Computed properties of Pd3InSnSe2 (R-3m)

This crystal was derived from Ni3InSnSe2 (R-3m; itself a constructed crystal) by replacing Ni by Pd.

We optimised the atoms and lattice with plane-wave PBEsol, keeping the symmetry. For comparison we relaxed it with the hybrid HSE06.

Computing times, on virtual CPUs of a shared AMD EPYC server
Method | k-points | One run
PBEsol | 9×9×9 | 56 s on 1 CPU
r2SCAN | 9×9×9 | 67 s on 1 CPU
HSE06 | 7×7×7 | 84 s on 8 CPUs
PBEsol+DMFT (w2dynamics) | 8×8×8 | not given
One run is the wall time to compute the 7-atom cell from scratch, at fixed geometry with those k-points, plus any analysis of its bands, orbitals and charges, which differs between methods. DMFT's k-points and times are for primitive cells, which can have fewer atoms, and one run covers its bands and all the iterations of its loop.

The resistivity is only the part that phonons cause in a perfect, ordered crystal, by the Boltzmann equation with harmonic phonons and no thermal expansion. In tests, half of 74 compounds measured 1.1 to 2 times r2SCAN's value, or 1.2 to 2.1 times PBEsol's, in part from their defects. A quarter measured more, carbides often several times as much, and a few about a third less than was computed. With a mean free path under about 3 nm a real metal's resistivity begins to saturate. That is left out, and may be why PBEsol puts titanium's and vanadium's about 25% high. The mean over directions is the inverse of the mean conductivity, and is near a polycrystal's value. HSE06 tends to make a metal's bands too wide and its moments too large, so a GGA is often nearer to measurement.

The crystal is trigonal (R-3m). Its primitive cell in extended XYZ format, in Å:
7
Lattice="2.8711 1.6577 4.7251 -2.8711 1.6577 4.7251 0 -3.3153 4.7251" pbc="T T T"
Pd 0 -1.658 2.363
Pd 1.436 0.829 2.363
Pd -1.436 0.829 2.363
Se 0 0 4.168
Se 0 0 10.007
In 0 0 0
Sn 0 0 7.088

At 0 K, PBEsol finds no imaginary vibration in a supercell of 56 atoms, though r2SCAN in a DFT program finds an imaginary vibration in a supercell of 56 atoms, which may only come from too few k-points.

Formation energy (eV/atom): PBEsol gives −0.451, HSE06 gives −0.552
Volume per atom (Å³): PBEsol gives 19.28, HSE06 gives 19.94
Resistivity from phonons at 300 K (mean over directions), in μΩ cm: PBEsol gives 109.3
Bulk modulus (GPa): PBEsol gives 81

It has no band gap in PBEsol, and the states at the Fermi level are mainly Pd d and Se p. It has none in HSE06 either. Dynamical mean-field theory (PBEsol+DMFT in w2dynamics; U = 5.1 eV and J = 0.7 eV on Pd d; a static U of 3 eV on Se p) describes the paramagnet at 600 K. Such results depend on U and J, and some true Mott insulators stay metals. The paramagnet is a Fermi liquid. It has a mass enhancement of 1.0 and no large unscreened d moment.